Relaxed point defects in AgAlZn6Te2S6 (Pmn21)

Each is one defect in a periodic cell, named by the atoms that it adds and removes. Nearby atoms may have rearranged, and its site needn't be the most stable one. Unless it was free, the lattice is the bulk crystal's, which may come from another functional.

Zn in place of one Ag atom (Ag3Al4S24Te8Zn25, charge +1), loosely relaxed in r2SCAN:
64
Lattice="-7.9368 0 6.4617 -7.9368 0 -6.4617 0 -13.7896 0" pbc="T T T"
S -9.785 -11.416 -3.881
S -6.086 -11.416 -3.878
Te -7.936 -7.962 -3.886
S -9.919 -4.605 -3.868
S -5.952 -4.605 -3.87
Te -7.934 -1.095 -3.831
Al -7.936 -12.392 -3.037
Zn -10.02 -9.243 -2.988
Zn -5.852 -9.242 -2.987
Zn -7.935 -5.53 -2.984
Zn -10.028 -2.431 -3.045
Zn -5.837 -2.431 -3.045
S -7.933 -12.575 -0.72
Te -11.884 -5.81 -0.653
Te -3.983 -5.809 -0.653
S -13.708 -2.389 -0.695
S -2.158 -2.387 -0.69
S -13.887 -9.184 -0.634
S -9.903 -9.203 -0.642
S -5.967 -9.202 -0.641
S -1.984 -9.185 -0.635
S -7.933 -5.644 -0.637
S -9.913 -2.307 -0.637
S -5.955 -2.308 -0.64
Te -11.9 -12.689 -0.543
Te -3.977 -12.688 -0.542
Zn -7.935 -7.975 -0.041
Zn -7.932 -1.076 -0.009
Zn -14.048 -11.359 0.224
Zn -9.757 -11.371 0.215
Zn -6.113 -11.369 0.218
Zn -1.824 -11.362 0.221
Zn -9.796 -4.55 0.247
Zn -13.985 -4.55 0.244
Zn -6.07 -4.55 0.25
Zn -1.883 -4.548 0.248
Al -11.876 -1.405 0.203
Al -3.992 -1.405 0.204
Zn -11.894 -8.264 0.251
Zn -3.976 -8.264 0.252
S -11.916 -1.402 2.471
S -3.948 -1.401 2.47
S -9.801 -11.4 2.56
S -6.069 -11.398 2.563
S -11.908 -8.143 2.598
S -3.964 -8.143 2.598
Te -7.937 -7.958 2.581
S -9.918 -4.61 2.582
S -5.953 -4.613 2.585
Te -7.935 -1.088 2.606
Ag -11.906 -12.744 3.184
Ag -3.959 -12.743 3.183
Zn -11.906 -5.818 3.18
Zn -3.963 -5.818 3.181
Al -7.934 -12.318 3.419
Zn -10.095 -2.451 3.426
Zn -5.767 -2.452 3.422
Zn -10.028 -9.233 3.483
Zn -5.845 -9.23 3.483
Zn -7.937 -5.523 3.489
S -7.934 -12.411 5.683
S -7.936 -5.633 5.832
Ag -7.929 -1.088 6.336
Zn -7.936 -7.971 6.416

Zn in place of one Al atom (Ag4Al3S24Te8Zn25, charge -1), loosely relaxed in r2SCAN:
64
Lattice="-7.9368 0 6.4617 -7.9368 0 -6.4617 0 -13.7896 0" pbc="T T T"
S -9.859 -11.372 -3.927
S -6.018 -11.372 -3.928
Te -7.94 -7.963 -3.886
S -9.928 -4.631 -3.882
S -5.948 -4.632 -3.882
Te -7.941 -1.099 -3.77
Zn -5.849 -2.436 -3.052
Zn -7.938 -12.312 -3.027
Zn -10.04 -9.263 -3.027
Zn -5.839 -9.264 -3.027
Zn -7.938 -5.536 -2.992
Zn -10.026 -2.437 -3.046
S -7.941 -12.396 -0.699
S -13.891 -9.166 -0.654
S -9.929 -9.176 -0.664
S -5.947 -9.182 -0.665
S -1.988 -9.169 -0.652
Te -11.909 -5.833 -0.659
Te -3.968 -5.833 -0.659
S -13.763 -2.394 -0.666
S -10.047 -2.401 -0.672
S -5.828 -2.402 -0.677
S -2.113 -2.394 -0.662
S -7.938 -5.647 -0.64
Te -11.907 -12.713 -0.548
Te -3.973 -12.71 -0.549
Zn -7.935 -7.988 -0.073
Ag -7.933 -1.041 -0.047
Zn -14.038 -11.351 0.232
Zn -9.753 -11.367 0.215
Zn -6.127 -11.37 0.217
Zn -1.841 -11.354 0.235
Zn -11.901 -8.266 0.247
Zn -3.977 -8.267 0.244
Zn -13.991 -4.547 0.243
Zn -9.822 -4.548 0.237
Zn -6.053 -4.547 0.238
Zn -1.884 -4.548 0.243
Al -11.9 -1.439 0.197
Al -3.977 -1.437 0.196
S -11.911 -1.422 2.466
S -3.961 -1.422 2.465
S -9.803 -11.401 2.578
S -6.076 -11.402 2.579
S -11.893 -8.124 2.589
S -3.986 -8.123 2.587
Te -7.939 -7.957 2.566
S -9.918 -4.609 2.584
S -5.959 -4.611 2.585
Te -7.94 -1.095 2.704
Ag -11.927 -12.754 3.173
Ag -3.946 -12.754 3.175
Zn -11.901 -5.813 3.176
Zn -3.973 -5.813 3.176
Al -7.939 -12.343 3.441
Zn -5.794 -2.431 3.447
Zn -10.027 -9.246 3.473
Zn -5.852 -9.245 3.471
Zn -7.938 -5.527 3.482
Zn -10.079 -2.43 3.451
S -7.939 -12.383 5.705
S -7.937 -5.645 5.827
Zn -7.939 -7.978 6.422
Ag -7.935 -1.047 6.447

Al in place of one S atom (Ag4Al5S23Te8Zn24, charge +1), loosely relaxed in r2SCAN:
64
Lattice="-7.9368 0 6.4617 -7.9368 0 -6.4617 0 -13.7896 0" pbc="T T T"
Ag -7.931 -1.127 -6.317
S -9.91 -11.315 -4.072
S -5.965 -11.318 -4.065
Te -7.938 -7.888 -3.993
S -9.935 -4.553 -3.919
S -5.939 -4.553 -3.917
Te -7.941 -0.872 -3.528
Ag -11.782 -12.789 -3.203
Ag -4.082 -12.792 -3.215
Al -7.94 -12.002 -3.177
Zn -10.033 -9.176 -3.145
Zn -5.841 -9.175 -3.148
Zn -7.937 -5.452 -3.066
Zn -10.045 -2.387 -3.011
Zn -5.828 -2.385 -3.012
Al -7.935 -10.715 -1.004
S -9.747 -9.203 -0.781
S -6.126 -9.206 -0.783
S -13.858 -9.162 -0.741
S -2.016 -9.163 -0.74
Te -11.87 -5.841 -0.694
Te -4.004 -5.842 -0.694
S -7.935 -5.531 -0.717
S -13.763 -2.368 -0.669
S -2.107 -2.368 -0.662
S -9.998 -2.362 -0.64
S -5.872 -2.363 -0.643
Te -11.618 -12.691 -0.48
Te -4.263 -12.691 -0.493
Zn -7.935 -7.763 -0.135
Ag -7.933 -0.83 -0.026
Zn -13.898 -11.332 0.103
Zn -1.98 -11.339 0.096
Zn -11.886 -8.278 0.178
Zn -3.989 -8.28 0.178
Zn -13.977 -4.558 0.199
Zn -1.895 -4.561 0.197
Zn -9.823 -4.526 0.224
Zn -6.047 -4.525 0.224
Al -11.887 -1.429 0.192
Al -3.985 -1.425 0.19
Zn -9.246 -12.279 0.7
Zn -6.628 -12.294 0.706
S -11.871 -8.106 2.505
S -4.002 -8.104 2.504
Te -7.937 -7.959 2.48
S -11.91 -1.404 2.467
S -3.957 -1.398 2.466
S -9.919 -4.596 2.564
S -5.953 -4.596 2.565
Te -7.939 -1.045 2.731
S -9.814 -11.495 2.82
S -6.055 -11.492 2.82
Zn -11.906 -5.791 3.155
Zn -3.966 -5.79 3.155
Zn -10.015 -9.216 3.387
Zn -5.857 -9.213 3.385
Zn -7.936 -5.534 3.434
Zn -10.097 -2.441 3.449
Zn -5.772 -2.439 3.442
Al -7.933 -12.354 3.707
S -7.935 -5.633 5.769
S -7.935 -12.432 5.922
Zn -7.937 -7.97 6.33

Al in place of one S atom (Ag4Al5S23Te8Zn24, charge +3), relaxed in r2SCAN:
64
Lattice="-7.9368 0 6.4617 -7.9368 0 -6.4617 0 -13.7896 0" pbc="T T T"
Al -5.409 -13.043 -4.192
S -9.657 -11.448 -3.865
Te -7.915 -8.008 -3.92
S -9.993 -4.66 -3.883
S -6.002 -4.645 -3.887
Te -8.108 -1.234 -3.736
Ag -11.815 -12.689 -3.231
Al -7.848 -12.532 -3.034
Zn -9.987 -9.256 -2.995
Zn -7.999 -5.541 -2.998
Zn -10.287 -2.561 -2.997
Zn -6.004 -2.575 -2.906
Zn -5.751 -8.676 -2.775
S -7.89 -12.371 -0.777
S -9.921 -9.13 -0.666
S -13.877 -9.02 -0.695
Te -11.96 -5.77 -0.662
Te -4.029 -5.781 -0.667
S -7.997 -5.61 -0.657
S -13.904 -2.392 -0.716
S -10.108 -2.356 -0.668
S -1.986 -9.154 -0.6
S -5.958 -9.109 -0.564
S -5.9 -2.372 -0.608
S -2.163 -2.341 -0.596
Te -3.956 -12.691 -0.541
Zn -14.06 -11.215 -0.547
Te -11.945 -12.657 -0.247
Ag -8 -1.02 -0.069
Zn -7.983 -7.894 -0.028
Ag -0.034 -1.005 0.021
Al -12.026 -1.539 0.091
Zn -6.071 -11.304 0.189
Zn -1.835 -11.305 0.249
Zn -9.641 -11.227 0.194
Zn -11.864 -8.189 0.23
Zn -14.07 -4.558 0.232
Zn -9.867 -4.534 0.227
Zn -1.952 -4.54 0.246
Zn -3.944 -8.19 0.278
Zn -6.124 -4.557 0.26
Al -4.043 -1.424 0.254
S -12.196 -1.368 2.404
S -9.692 -11.269 2.526
S -4.067 -1.331 2.525
S -5.977 -11.355 2.58
S -11.821 -8.081 2.581
S -3.906 -8.132 2.599
Te -7.95 -7.888 2.568
S -6.005 -4.596 2.589
S -9.984 -4.508 2.582
Te -8.055 -1.03 2.658
Zn -4.027 -5.82 3.193
Zn -11.912 -5.747 3.196
Ag -10.908 -13.22 3.438
Al -7.87 -12.303 3.352
Zn -5.834 -9.11 3.395
Zn -5.911 -2.436 3.398
Zn -9.981 -9.15 3.543
Zn -7.998 -5.459 3.482
Zn -10.099 -2.424 3.556
S -7.991 -12.402 5.634
S -8.013 -5.608 5.819
Zn -7.977 -7.9 6.392

Al in place of one S atom (Ag4Al5S23Te8Zn24, charge -1), relaxed in r2SCAN:
64
Lattice="-7.9368 0 6.4617 -7.9368 0 -6.4617 0 -13.7896 0" pbc="T T T"
Al -5.787 -4.901 -4.134
S -6.065 -11.357 -3.883
S -9.752 -11.239 -3.896
Te -7.712 -7.595 -3.851
S -9.943 -4.514 -3.87
Te -8.063 -1.002 -3.777
Zn -11.827 -5.81 -3.274
Ag -11.815 -12.639 -3.204
Al -7.941 -12.286 -3.034
Zn -5.774 -9.173 -3.017
Zn -9.849 -9.037 -3.022
Zn -10.195 -2.354 -3.007
Zn -7.895 -4.904 -2.752
Zn -6.337 -2.783 -2.806
S -7.908 -12.365 -0.763
S -13.84 -2.334 -0.836
S -9.841 -9.176 -0.671
S -5.895 -9.174 -0.658
Te -11.94 -5.84 -0.709
S -2.158 -2.399 -0.677
Te -3.93 -12.691 -0.617
S -13.829 -9.179 -0.627
S -1.891 -9.175 -0.618
Te -3.933 -5.845 -0.615
S -10.121 -2.416 -0.646
Te -11.885 -12.757 -0.454
S -7.96 -5.654 -0.531
S -5.898 -2.381 -0.536
Ag -8.045 -1.016 -0.063
Zn -7.881 -7.99 -0.026
Zn -15.797 -7.916 -0.016
Zn -14.195 -4.471 0.08
Zn -9.747 -11.352 0.224
Zn -1.797 -11.355 0.208
Zn -14.002 -11.347 0.22
Zn -6.049 -11.349 0.196
Zn -3.899 -8.26 0.239
Zn -11.819 -8.237 0.246
Zn -1.859 -4.558 0.248
Al -12.022 -1.546 0.225
Al -3.994 -1.414 0.188
Zn -9.891 -4.604 0.26
Zn -6.034 -4.594 0.269
S -4.034 -1.28 2.447
S -12.226 -1.765 2.482
S -9.802 -11.488 2.58
S -6.05 -11.424 2.562
S -11.739 -8.275 2.589
S -3.884 -8.132 2.582
Te -7.834 -8.031 2.579
S -9.83 -4.638 2.575
S -5.881 -4.622 2.587
Te -8.082 -1.119 2.673
Ag -11.995 -13.014 3.076
Zn -11.765 -5.929 3.192
Zn -5.863 -2.4 3.309
Al -7.916 -12.394 3.421
Zn -7.877 -5.554 3.357
Zn -10.233 -2.509 3.431
Zn -9.909 -9.33 3.497
Zn -5.738 -9.255 3.492
S -7.894 -12.389 5.698
S -8.032 -5.689 5.653
Ag -7.975 -1.072 6.407

Al in place of one S atom (Ag4Al5S23Te8Zn24, charge -3), loosely relaxed in r2SCAN:
64
Lattice="-7.9368 0 6.4617 -7.9368 0 -6.4617 0 -13.7896 0" pbc="T T T"
Zn -7.944 -7.919 -6.438
Ag -7.884 -1.103 -6.418
S -9.838 -11.401 -3.895
S -6.142 -11.37 -3.871
Al -6.005 -4.611 -3.885
Te -7.996 -7.897 -3.829
S -10.008 -4.637 -3.844
Te -7.834 -1.082 -3.688
Ag -11.907 -12.731 -3.228
Ag -4.001 -12.603 -3.248
Al -7.999 -12.385 -3.043
Zn -10.004 -9.229 -3.009
Zn -5.901 -9.176 -3.014
Zn -9.967 -2.472 -3.001
Zn -5.576 -2.543 -2.909
Zn -7.927 -5.324 -2.788
S -7.949 -12.375 -0.753
S -13.71 -2.299 -0.775
Te -11.977 -5.839 -0.685
S -13.915 -9.183 -0.608
S -9.927 -9.187 -0.638
S -5.97 -9.189 -0.637
S -1.981 -9.187 -0.605
Te -3.949 -5.855 -0.622
S -10.039 -2.423 -0.632
S -2.085 -2.405 -0.635
Te -11.908 -12.67 -0.513
Te -3.967 -12.699 -0.519
S -8.023 -5.696 -0.451
S -5.8 -2.329 -0.491
Zn -7.956 -7.996 0.001
Ag -7.963 -1.039 -0.036
Zn -6.11 -11.356 0.224
Zn -1.832 -11.352 0.224
Zn -14.047 -11.346 0.247
Zn -9.772 -11.343 0.229
Zn -6.053 -4.581 0.215
Al -11.888 -1.442 0.224
Zn -11.907 -8.236 0.27
Zn -3.98 -8.248 0.272
Zn -9.927 -4.611 0.32
Zn -1.853 -4.615 0.294
Zn -14.158 -4.463 0.263
Al -3.919 -1.446 0.271
S -3.858 -1.365 2.52
S -11.775 -1.208 2.465
S -9.73 -11.436 2.577
S -6.069 -11.407 2.589
S -11.855 -8.318 2.602
S -4 -8.181 2.616
Te -7.949 -8.008 2.612
S -9.895 -4.604 2.632
S -5.949 -4.603 2.58
Te -7.913 -1.11 2.706
Zn -12.017 -5.865 3.105
Zn -3.983 -5.821 3.195
Zn -7.939 -5.515 3.4
Zn -5.725 -2.419 3.384
Al -7.902 -12.402 3.455
Zn -10.006 -9.307 3.52
Zn -5.866 -9.241 3.515
Zn -10.101 -2.457 3.457
S -7.931 -12.409 5.728
S -8.013 -5.706 5.696

Al in place of one S atom (Ag4Al5S23Te8Zn24, charge +2, atomic moments summing to 0.5 μB), loosely relaxed in r2SCAN:
64
Lattice="-7.9368 0 6.4617 -7.9368 0 -6.4617 0 -13.7896 0" pbc="T T T"
Ag -7.931 -1.132 -6.368
S -9.893 -11.33 -3.971
S -5.989 -11.334 -3.96
Te -7.937 -7.879 -4.007
S -9.939 -4.572 -3.928
S -5.936 -4.574 -3.927
Te -7.94 -0.953 -3.566
Ag -11.862 -12.775 -3.198
Ag -4.001 -12.782 -3.226
Al -7.944 -12.153 -3.225
Zn -10.021 -9.131 -3.134
Zn -5.854 -9.131 -3.131
Zn -7.938 -5.449 -3.067
Zn -10.08 -2.431 -3.006
Zn -5.793 -2.431 -3.007
Al -7.939 -10.627 -0.933
S -9.728 -9.172 -0.775
S -6.147 -9.176 -0.773
S -13.867 -9.184 -0.729
S -2.008 -9.187 -0.728
Te -11.872 -5.844 -0.694
Te -4.002 -5.844 -0.695
S -7.935 -5.493 -0.721
S -13.77 -2.38 -0.688
S -2.1 -2.381 -0.679
S -10.009 -2.348 -0.644
S -5.861 -2.347 -0.647
Te -11.678 -12.685 -0.476
Te -4.199 -12.685 -0.496
Zn -7.935 -7.698 -0.097
Ag -7.932 -0.824 -0.041
Zn -13.941 -11.322 0.174
Zn -1.939 -11.336 0.161
Zn -11.922 -8.265 0.191
Zn -3.951 -8.266 0.191
Zn -13.984 -4.572 0.191
Zn -1.888 -4.574 0.19
Zn -9.832 -4.516 0.226
Zn -6.038 -4.515 0.227
Al -11.909 -1.437 0.187
Al -3.963 -1.432 0.187
Zn -9.3 -12.324 0.652
Zn -6.562 -12.321 0.655
S -11.877 -8.113 2.511
S -3.998 -8.111 2.51
Te -7.936 -7.948 2.5
S -11.919 -1.394 2.461
S -3.947 -1.382 2.461
S -9.919 -4.599 2.561
S -5.953 -4.597 2.562
Te -7.939 -1.029 2.697
S -9.786 -11.471 2.759
S -6.078 -11.471 2.763
Zn -11.903 -5.793 3.158
Zn -3.97 -5.791 3.158
Zn -10.014 -9.198 3.392
Zn -5.858 -9.198 3.39
Zn -7.936 -5.525 3.436
Zn -10.118 -2.452 3.435
Zn -5.75 -2.446 3.425
Al -7.933 -12.342 3.69
S -7.936 -5.642 5.764
S -7.932 -12.436 5.913
Zn -7.938 -7.966 6.312

Al in place of one S atom (Ag4Al5S23Te8Zn24, charge +4, atomic moments summing to 0.5 μB), relaxed in r2SCAN:
64
Lattice="-7.9368 0 6.4617 -7.9368 0 -6.4617 0 -13.7896 0" pbc="T T T"
Al -8.386 -10.313 -5.298
S -9.831 -11.368 -3.857
Te -7.853 -8.055 -3.907
S -9.896 -4.655 -3.868
S -5.918 -4.666 -3.859
Te -7.892 -1.144 -3.796
Zn -11.896 -5.797 -3.219
Zn -10.086 -2.493 -3.023
Zn -7.912 -5.345 -2.913
Zn -5.748 -2.516 -2.942
Zn -10.072 -9.182 -2.801
Al -8.52 -12.752 -2.687
Zn -5.655 -8.688 -2.711
Te -4.367 -12.866 -0.781
Zn -2.202 -11.659 -0.741
S -13.762 -9.116 -0.66
S -13.767 -2.358 -0.686
S -10.043 -2.382 -0.693
S -2.132 -2.408 -0.664
S -8.06 -12.433 -0.579
Te -3.898 -5.891 -0.63
Te -11.87 -5.797 -0.616
S -7.902 -5.663 -0.632
S -5.863 -2.481 -0.631
S -1.872 -9.345 -0.452
S -9.834 -9.152 -0.539
S -5.908 -9.136 -0.523
Te -12.009 -12.653 -0.378
Zn -15.419 -7.631 -0.075
Zn -14.158 -11.302 0.022
Ag -7.933 -1.144 -0.011
Zn -7.898 -7.914 0.056
Zn -9.772 -4.533 0.243
Al -11.906 -1.49 0.197
Al -4.003 -1.531 0.198
Zn -9.861 -11.3 0.313
Zn -6.173 -11.303 0.256
Zn -11.791 -8.193 0.286
Zn -6.002 -4.629 0.263
Zn -13.916 -4.474 0.263
Zn -1.878 -4.539 0.266
Zn -3.878 -8.269 0.36
S -11.9 -1.524 2.449
S -3.922 -1.378 2.454
S -6.024 -11.38 2.574
S -9.755 -11.339 2.648
S -11.737 -8.102 2.644
S -9.854 -4.605 2.576
S -5.883 -4.602 2.592
S -3.892 -8.121 2.658
Te -7.821 -7.901 2.654
Te -7.918 -1.127 2.699
Ag -11.626 -12.934 3.024
Zn -11.798 -5.742 3.227
Ag -4.115 -12.837 3.325
Al -7.878 -12.412 3.335
Zn -5.759 -2.428 3.431
Zn -9.851 -9.171 3.504
Zn -5.774 -9.224 3.451
Zn -7.87 -5.444 3.463
Zn -10.049 -2.469 3.461
S -8.022 -12.513 5.622
S -7.883 -5.497 5.812
Ag -7.969 -1.145 6.39

Al in place of one S atom (Ag4Al5S23Te8Zn24, charge -2, atomic moments summing to 0.5 μB), loosely relaxed in r2SCAN:
64
Lattice="-7.9368 0 6.4617 -7.9368 0 -6.4617 0 -13.7896 0" pbc="T T T"
Al -5.83 -4.784 -4.06
S -6.08 -11.378 -3.89
S -9.789 -11.336 -3.905
S -9.947 -4.566 -3.871
Te -7.874 -7.764 -3.838
Te -7.976 -1.035 -3.761
Zn -11.831 -5.837 -3.273
Ag -11.857 -12.691 -3.235
Al -7.952 -12.327 -3.051
Zn -5.841 -9.179 -3.052
Zn -9.906 -9.147 -3.035
Zn -10.106 -2.403 -3.023
Zn -7.86 -5.057 -2.794
Zn -6.116 -2.738 -2.82
S -7.916 -12.363 -0.773
S -13.785 -2.299 -0.834
S -9.875 -9.183 -0.666
S -5.919 -9.181 -0.677
Te -11.958 -5.838 -0.711
S -10.095 -2.415 -0.66
S -2.139 -2.408 -0.677
Te -3.941 -12.687 -0.586
S -13.869 -9.176 -0.624
S -1.935 -9.185 -0.626
Te -3.946 -5.847 -0.616
Te -11.886 -12.706 -0.508
S -7.984 -5.666 -0.517
S -5.877 -2.359 -0.504
Ag -8.037 -1.012 -0.06
Zn -7.904 -7.99 -0.045
Zn -15.843 -7.919 0.011
Zn -14.183 -4.432 0.138
Zn -1.808 -11.358 0.209
Zn -14.015 -11.345 0.222
Zn -9.749 -11.343 0.218
Zn -6.061 -11.345 0.189
Zn -3.939 -8.259 0.249
Zn -11.852 -8.236 0.247
Al -11.965 -1.484 0.217
Al -3.968 -1.424 0.202
Zn -9.912 -4.608 0.265
Zn -6.052 -4.592 0.254
Zn -1.855 -4.584 0.255
S -12.057 -1.497 2.469
S -3.971 -1.326 2.458
S -9.762 -11.458 2.57
S -6.054 -11.415 2.555
S -11.783 -8.291 2.588
S -3.934 -8.171 2.59
Te -7.872 -8.009 2.568
S -9.843 -4.627 2.582
S -5.883 -4.623 2.581
Te -8.023 -1.112 2.678
Ag -11.916 -12.838 3.117
Zn -11.838 -5.908 3.167
Zn -5.823 -2.409 3.318
Al -7.902 -12.394 3.424
Zn -7.884 -5.528 3.363
Zn -10.202 -2.485 3.417
Zn -9.93 -9.307 3.491
Zn -5.799 -9.249 3.498
S -7.905 -12.393 5.698
S -8.013 -5.69 5.661
Ag -7.947 -1.087 6.425

Al in place of one Te atom (Ag4Al5S24Te7Zn24, charge +1), loosely relaxed in r2SCAN:
64
Lattice="-7.9368 0 6.4617 -7.9368 0 -6.4617 0 -13.7896 0" pbc="T T T"
S -9.783 -11.351 -3.894
S -5.956 -11.295 -3.921
Te -7.926 -7.981 -3.879
S -9.973 -4.749 -3.903
S -5.979 -4.69 -3.895
Al -8.273 -0.914 -3.658
Al -7.825 -12.236 -3.129
Zn -9.974 -2.6 -3.128
Zn -10.034 -9.205 -2.971
Zn -5.816 -9.172 -2.961
Zn -7.986 -5.577 -2.958
Zn -5.389 -2.786 -2.87
S -7.906 -12.327 -0.821
Te -4.01 -5.822 -0.657
S -10.101 -2.433 -0.71
S -5.872 -2.368 -0.689
S -13.887 -9.159 -0.647
S -9.92 -9.173 -0.631
S -5.955 -9.171 -0.625
S -1.984 -9.153 -0.649
Te -11.914 -5.831 -0.643
S -7.957 -5.647 -0.625
S -13.829 -2.373 -0.615
S -2.131 -2.397 -0.63
Te -11.888 -12.71 -0.538
Te -3.961 -12.689 -0.52
Ag -8.065 -0.988 -0.392
Zn -7.942 -7.976 -0.023
Zn -9.753 -11.352 0.213
Zn -13.986 -11.323 0.205
Zn -6.093 -11.345 0.247
Zn -1.838 -11.306 0.233
Zn -14.008 -4.581 0.209
Zn -1.903 -4.608 0.235
Al -11.924 -1.434 0.183
Al -3.993 -1.405 0.229
Zn -11.904 -8.266 0.256
Zn -3.97 -8.264 0.255
Zn -9.827 -4.559 0.258
Zn -6.088 -4.568 0.264
S -3.944 -1.451 2.487
S -11.958 -1.376 2.478
S -9.772 -11.393 2.573
S -6.049 -11.416 2.599
S -3.981 -8.154 2.592
S -11.877 -8.124 2.593
Te -7.928 -7.953 2.588
S -9.936 -4.568 2.605
S -5.972 -4.596 2.599
Te -7.937 -1.061 2.566
Ag -3.914 -12.774 3.185
Ag -11.875 -12.714 3.216
Zn -11.865 -5.854 3.193
Zn -4.023 -5.862 3.2
Al -7.923 -12.345 3.447
Zn -10.028 -2.374 3.439
Zn -10.01 -9.232 3.474
Zn -5.846 -9.242 3.48
Zn -7.953 -5.522 3.475
Zn -5.837 -2.418 3.452
S -7.923 -12.375 5.746
S -7.955 -5.652 5.816
Ag -8.001 -1.031 6.196
Zn -7.934 -7.973 6.428

Al in place of one Te atom (Ag4Al5S24Te7Zn24, charge +3), loosely relaxed in r2SCAN:
64
Lattice="-7.9368 0 6.4617 -7.9368 0 -6.4617 0 -13.7896 0" pbc="T T T"
Ag -8.082 -0.951 -6.022
Al -9.82 -13.731 -4.485
S -5.967 -11.473 -3.902
S -9.788 -11.33 -3.946
Te -7.897 -8.022 -3.901
S -9.882 -4.751 -3.919
S -5.94 -4.707 -3.904
Al -7.879 -12.241 -3.102
Zn -5.787 -9.252 -3.004
Zn -10.05 -9.043 -2.925
Zn -7.89 -5.601 -2.946
Zn -5.357 -2.801 -2.912
Zn -10.466 -2.902 -2.846
S -7.871 -12.453 -0.876
S -5.909 -9.231 -0.665
S -1.955 -9.111 -0.684
Te -11.899 -5.825 -0.657
Te -3.981 -5.841 -0.662
S -10.072 -2.43 -0.671
S -5.841 -2.421 -0.712
S -13.852 -9.201 -0.644
S -9.879 -9.187 -0.63
S -7.92 -5.669 -0.623
S -2.004 -2.428 -0.625
Te -11.82 -12.722 -0.502
S -13.897 -2.291 -0.497
Te -3.824 -12.757 -0.413
Ag -7.966 -1.08 -0.187
Zn -7.88 -7.994 -0.042
Zn -1.657 -11.208 0.07
Al -3.937 -1.541 0.093
Zn -13.947 -11.355 0.206
Zn -9.687 -11.359 0.185
Zn -6.064 -11.373 0.181
Zn -11.881 -8.273 0.232
Zn -3.966 -8.276 0.239
Zn -1.852 -4.656 0.182
Zn -13.981 -4.552 0.208
Al -11.924 -1.441 0.242
Zn -9.8 -4.619 0.271
Zn -6.061 -4.603 0.266
S -3.81 -1.369 2.428
S -6.08 -11.383 2.537
S -11.884 -1.371 2.516
S -9.741 -11.394 2.554
S -11.868 -8.17 2.568
S -3.992 -8.144 2.573
Te -7.89 -7.94 2.559
S -9.903 -4.601 2.609
S -5.898 -4.527 2.616
Te -7.906 -1.06 2.587
Zn -11.847 -5.888 3.185
Zn -4.01 -5.878 3.197
Ag -11.767 -12.713 3.292
Ag -4.052 -12.636 3.269
Al -7.905 -12.359 3.425
Zn -9.972 -9.214 3.426
Zn -9.969 -2.424 3.444
Zn -5.849 -9.233 3.484
Zn -7.901 -5.522 3.455
Zn -5.977 -2.429 3.611
S -7.838 -12.432 5.702
S -7.894 -5.667 5.798
Zn -7.877 -7.973 6.403

Al in place of one Te atom (Ag4Al5S24Te7Zn24, charge -1), relaxed in r2SCAN:
64
Lattice="-7.9368 0 6.4617 -7.9368 0 -6.4617 0 -13.7896 0" pbc="T T T"
Zn -7.937 -7.986 -6.452
S -9.825 -11.31 -3.874
S -6.046 -11.31 -3.871
S -9.979 -4.664 -3.86
S -5.895 -4.664 -3.858
Te -7.938 -7.913 -3.84
Al -7.936 -1.118 -3.615
Al -7.936 -12.414 -3.159
Zn -9.942 -2.348 -3.208
Zn -5.927 -2.348 -3.205
Zn -10.03 -9.183 -2.971
Zn -5.844 -9.183 -2.97
Zn -7.937 -5.448 -2.978
S -7.936 -12.382 -0.803
S -10.061 -2.426 -0.698
S -5.815 -2.425 -0.698
S -13.897 -9.187 -0.63
S -9.919 -9.177 -0.62
S -5.955 -9.178 -0.62
S -1.977 -9.187 -0.63
Te -11.9 -5.838 -0.632
Te -3.977 -5.837 -0.633
S -7.938 -5.652 -0.623
S -13.763 -2.399 -0.579
S -2.113 -2.399 -0.578
Te -11.903 -12.712 -0.533
Te -3.976 -12.712 -0.533
Ag -7.939 -1.071 -0.256
Zn -7.936 -7.971 -0.03
Zn -9.753 -11.375 0.216
Zn -6.121 -11.375 0.218
Al -11.844 -1.452 0.247
Al -4.031 -1.452 0.247
Zn -14.005 -11.355 0.268
Zn -1.869 -11.357 0.265
Zn -11.908 -8.266 0.257
Zn -3.966 -8.265 0.257
Zn -13.989 -4.599 0.292
Zn -1.886 -4.599 0.29
Zn -9.812 -4.54 0.256
Zn -6.063 -4.539 0.258
S -11.819 -1.424 2.498
S -4.051 -1.426 2.499
S -9.792 -11.413 2.593
S -6.081 -11.414 2.595
S -11.882 -8.14 2.601
S -3.994 -8.14 2.601
Te -7.937 -7.966 2.599
S -9.907 -4.613 2.613
S -5.968 -4.613 2.615
Te -7.94 -1.093 2.65
Ag -11.944 -12.765 3.186
Ag -3.92 -12.766 3.185
Zn -11.882 -5.831 3.203
Zn -3.99 -5.831 3.204
Al -7.937 -12.373 3.464
Zn -10.024 -9.249 3.486
Zn -5.851 -9.249 3.486
Zn -7.937 -5.529 3.494
Zn -10.032 -2.444 3.503
Zn -5.841 -2.443 3.501
S -7.935 -12.392 5.763
S -7.938 -5.666 5.84
Ag -7.936 -1.075 6.218
